Relaxed surfaces of LiNaV2O6 (C2/c)

Miller indices refer to the conventional cell with roughly a = 10.2 Å, b = 9.0 Å, c = 5.8 Å, beta = 109.2°. A slab's termination, or an adsorbate's site, needn't be the most stable one. Unless it was free, the lattice is the bulk crystal's, which may come from another functional.

A (110) slab (4 Li, 4 Na, 24 O and 8 V atoms), relaxed in r2SCAN:
40
Lattice="5.791 0 0 1.7395 6.5772 0 0 0 29.421" pbc="T T F"
O 2.157 6.082 7.614
O 6.427 4.113 9.004
V 2.085 5.219 8.955
O 3.519 4.133 9.066
Na 1.233 1.75 9.523
V 4.986 4.009 10.043
O 2.053 6.318 10.219
O 5.079 2.522 10.765
Li 4.456 0.522 11.144
O 5.037 5.241 11.157
O 2.474 1.4 11.508
O 2.38 4.04 12.049
Li 3.166 5.981 11.951
V 2.469 2.547 12.701
O 5.306 0.17 12.921
Na 6.009 4.712 13.206
O 1.008 2.443 13.739
O 3.908 2.46 13.785
O 3.985 6.084 13.884
V 5.35 1.423 13.994
V 3.92 5.54 15.427
O 5.285 0.879 15.537
O 5.362 4.502 15.636
O 2.471 4.52 15.682
Na 3.261 2.251 16.215
O 2.225 0.216 16.5
V 6.801 4.416 16.72
O 1.099 2.923 17.372
Li 0.313 0.982 17.47
O 6.796 5.563 17.913
O 4.233 1.722 18.264
Li 4.814 6.441 18.277
O 4.191 4.441 18.656
O 1.426 0.645 19.202
V 4.284 2.954 19.378
Na 2.246 5.213 19.898
O 2.843 2.85 20.417
O 5.751 2.829 20.355
V 1.394 1.744 20.466
O 1.322 0.881 21.807

A (110) slab (4 Li, 4 Na, 24 O and 8 V atoms), relaxed in r2SCAN with the first 16 atoms held:
40
Lattice="5.791 0 0 1.7395 6.5772 0 0 0 27.6589" pbc="T T F"
O 3.607 4.101 11.482
O 6.502 4.088 11.495
Na 1.448 1.772 11.95
V 5.051 3.997 12.544
O 2.168 6.35 12.453
O 5.131 2.518 13.245
Li 4.343 0.539 13.258
O 5.064 5.189 13.683
O 2.467 1.388 13.976
O 2.399 4.059 14.414
Li 3.187 6.038 14.401
V 2.479 2.58 15.115
O 5.362 0.228 15.206
Na 6.083 4.805 15.709
O 1.028 2.489 16.164
O 3.924 2.476 16.177
O 0.495 1.036 7.419
O 6.468 3.75 7.836
Li 7.069 5.774 8.044
V 0.645 2.236 8.501
O 5.38 6.417 8.724
Na 4.349 4.463 9.133
O 2.098 2.048 9.57
O 4.968 2.203 9.559
V 3.581 1.09 9.793
O 2.272 5.721 9.798
O 3.535 0.526 11.336
V 2.159 5.137 11.332
V 5.371 1.441 16.326
O 3.995 6.051 16.323
O 5.259 0.856 17.861
V 3.95 5.487 17.866
O 2.562 4.374 18.1
O 5.432 4.53 18.089
Na 3.182 2.114 18.526
O 2.15 0.16 18.935
V 6.885 4.341 19.157
Li 0.462 0.804 19.614
O 1.063 2.827 19.823
O 7.035 5.541 20.24

A (100) slab (6 Li, 6 Na, 36 O and 12 V atoms), relaxed in r2SCAN:
60
Lattice="5.791 0 0 0 9.0247 0 0 0 31.2151" pbc="T T F"
O 4.855 0.357 7.525
O 1.959 8.668 7.525
V 0.673 0.668 8.226
O 1.074 2.237 8.191
O 3.97 6.788 8.191
V 3.569 8.357 8.226
O 0.553 0.312 9.871
O 3.448 8.713 9.871
Na 1.432 2.466 10.498
Na 4.327 6.559 10.498
Li 4.763 0.524 10.984
Li 1.868 8.501 10.984
O 0.882 4.441 12.02
O 3.777 4.584 12.02
O 2.433 1.047 12.051
O 5.197 2.162 12.082
O 2.301 6.863 12.082
O 5.328 7.977 12.051
V 5.187 3.685 12.691
V 2.291 5.339 12.691
V 2.462 0.894 13.684
V 5.358 8.13 13.684
O 3.92 0.008 14.256
O 5.166 3.679 14.338
O 2.27 5.346 14.338
O 1.024 9.017 14.256
O 2.366 2.377 14.37
O 5.262 6.647 14.37
Na 0.292 1.976 15.608
Li 3.187 3.75 15.608
Li 0.292 5.275 15.608
Na 3.187 7.048 15.608
O 4.008 2.377 16.845
O 1.113 6.647 16.845
O 1.209 3.679 16.877
O 4.104 5.346 16.877
O 2.455 0.008 16.959
O 5.35 9.017 16.959
V 3.912 0.894 17.531
V 1.017 8.13 17.531
V 1.188 3.685 18.524
V 4.083 5.339 18.524
O 1.178 2.162 19.133
O 4.073 6.863 19.133
O 3.942 1.047 19.164
O 5.493 4.441 19.195
O 2.597 4.584 19.195
O 1.046 7.977 19.164
Li 1.611 0.524 20.231
Li 4.507 8.501 20.231
Na 4.943 2.466 20.717
Na 2.047 6.559 20.717
O 0.031 0.312 21.344
O 2.926 8.713 21.344
V 5.701 0.668 22.989
O 5.3 2.237 23.024
O 2.405 6.788 23.024
V 2.806 8.357 22.989
O 1.52 0.357 23.69
O 4.415 8.668 23.69

A (20-1) slab (6 Li, 6 Na, 36 O and 12 V atoms), relaxed in r2SCAN with the first 20 atoms held:
60
Lattice="7.7249 0 0 -2.4533 7.325 0 0 0 27.2983" pbc="T T F"
O 6.094 2.216 11.83
O 2.209 6.876 11.861
V 1.729 5.343 12.184
O -2.392 7.292 12.219
Na 2.419 0.636 12.544
Li 4.387 3.37 12.544
V 7.102 1.476 12.905
O 0.081 5.512 12.869
O 0.679 2.418 13.228
O 2.751 4.622 13.259
O 3.588 1.936 14.039
O 5.659 4.139 14.071
O 6.257 1.045 14.429
V -0.764 5.081 14.394
Li 1.951 3.188 14.754
Na 3.919 5.922 14.754
V 4.609 1.214 15.114
O -1.448 6.59 15.079
O 1.675 7.006 15.438
O 0.244 4.342 15.469
O 4.607 2.047 6.364
O -1.512 7.184 7.48
O 0.285 5.173 7.812
V 4.316 1.967 7.919
Na 2.633 5.592 8.225
O 3.647 0.359 8.416
V -0.265 6.607 8.358
Li -0.318 1.048 8.463
O 3.121 3.259 8.466
O 5.747 2.101 8.791
O 4.099 6.896 9.622
O 0.928 1.973 9.683
V 2.259 2.896 9.981
O -0.922 6.229 10.026
Na -0.856 3.702 10.065
Li 5.101 1.024 10.547
O 1.637 4.444 10.632
V 5.183 6.291 10.728
O 3.287 2.112 11.017
O 4.787 4.744 11.088
O 1.551 1.814 16.21
O 3.052 4.445 16.282
V 1.155 0.267 16.57
O 4.701 2.114 16.667
Li 1.237 5.534 16.752
Na -0.531 2.856 17.234
O 7.26 0.328 17.272
V 4.079 3.661 17.317
O 5.41 4.585 17.615
O -0.214 6.986 17.676
O 0.591 4.457 18.507
O 3.217 3.299 18.832
Li -1.069 5.509 18.835
O 2.691 6.199 18.883
V 4.15 7.276 18.941
Na 3.705 0.965 19.073
V 2.022 4.59 19.379
O 6.053 1.384 19.486
O 5.397 6.699 19.818
O 1.731 4.51 20.934

A (010) slab (6 Li, 6 Na, 36 O and 12 V atoms), relaxed in r2SCAN:
60
Lattice="5.791 0 0 -2.312 9.5704 0 0 0 28.5636" pbc="T T F"
O 2.189 3.322 7.464
O 4.185 6.249 7.464
Na 0.292 4.785 7.913
O 2.665 1.103 8.927
V 2.545 2.745 8.933
V 3.83 6.825 8.933
O 3.709 8.467 8.927
Li 4.343 0 9.363
O 4.12 3.433 9.553
O 2.254 6.138 9.553
O 1.175 3.382 9.95
O -0.592 6.189 9.95
Li 1.448 0 10.483
O 5.377 1.137 10.608
V -0.367 2.797 10.608
V 0.951 6.774 10.608
O 0.998 8.434 10.608
Na 3.187 4.785 11.673
O 2.283 1.398 11.93
O -1.699 8.172 11.93
O -0.608 3.396 12.115
O 1.192 6.174 12.115
Na 4.343 0 12.376
V 2.16 2.011 13.444
O 2.154 3.66 13.419
O 4.221 5.91 13.419
V -1.577 7.559 13.444
Li 0.292 4.785 13.495
O 0.689 1.365 14.241
O -0.106 8.205 14.241
O 3.585 1.365 14.322
O 2.79 8.205 14.322
V 5.056 2.011 15.119
O -0.742 3.66 15.145
Li 3.187 4.785 15.069
O 1.325 5.91 15.145
V 1.319 7.559 15.119
Na 1.448 0 16.188
O 2.287 3.396 16.448
O 4.087 6.174 16.448
O 5.178 1.398 16.634
O 1.196 8.172 16.634
Na 0.292 4.785 16.89
O 2.481 1.137 17.956
V 2.528 2.797 17.955
V 3.846 6.774 17.955
O -1.898 8.434 17.956
Li 4.343 0 18.081
O 4.071 3.382 18.613
O 2.304 6.189 18.613
O 1.225 3.433 19.01
O -0.641 6.138 19.01
Li 1.448 0 19.201
O -0.23 1.103 19.637
V -0.351 2.745 19.631
V 0.934 6.825 19.631
O 0.814 8.467 19.637
Na 3.187 4.785 20.651
O -0.706 3.322 21.1
O 1.29 6.249 21.1
